Relaxed structures from a DFT study of the aqueous oxidation of the Ge-H bond of Ge(GeH3)(OH)2-H (a cluster model of germanium) by H2O2; 3 further explicit waters, one-step oxidation

They can include metastable forms and fragments. Learned potentials proposed many of the starting structures.

The reactants' complex (2 Ge, 14 H and 7 O atoms, singlet), relaxed in B3LYP-D4 in a continuum of water:
23
pbc="F F F"
O 1.56 -0.46 0.452
Ge 1.218 1.293 0.851
O -0.546 1.282 1.317
Ge 1.633 2.573 -1.178
H 1.929 1.636 2.171
O -0.124 -1.884 2.231
O -1.048 -0.925 2.786
O -0.166 -1.18 -1.523
O -1.528 -2.849 0.169
O -1.901 0.903 -1.042
H 1.134 -1.027 1.136
H -1.109 1.203 0.505
H 1.067 1.793 -2.375
H 3.148 2.777 -1.348
H 0.931 3.935 -1.051
H -0.662 -2.313 1.502
H -0.876 -0.102 2.244
H 0.249 -1.411 -2.368
H 0.571 -0.933 -0.904
H -1.37 -3.786 -0.023
H -1.068 -2.352 -0.551
H -1.737 1.645 -1.644
H -1.305 0.182 -1.356

The products' complex (2 Ge, 14 H and 7 O atoms, singlet), relaxed in B3LYP-D4 in a continuum of water:
23
pbc="F F F"
O 0.246 0.678 -1.9
Ge 1.464 -0.012 -0.721
O 0.764 -1.549 -0.103
Ge 3.682 -0.399 -1.641
H -1.698 -0.946 2.231
O -1.939 -1.403 0.528
O -1.509 -0.495 3.088
O -0.953 1.835 1.636
O 1.483 1.227 0.567
O -2.181 0.992 -0.731
H 0.194 0.156 -2.717
H -0.198 -1.496 0.113
H 3.531 -1.331 -2.852
H 4.546 -1.051 -0.553
H 4.263 0.958 -2.065
H -2.206 -0.595 0.024
H -0.691 -0.903 3.41
H -1.352 0.933 -1.27
H 0.59 1.431 0.955
H -2.522 -2.117 0.23
H -1.507 1.657 0.845
H -2.867 1.355 -1.311
H -1.139 1.075 2.235
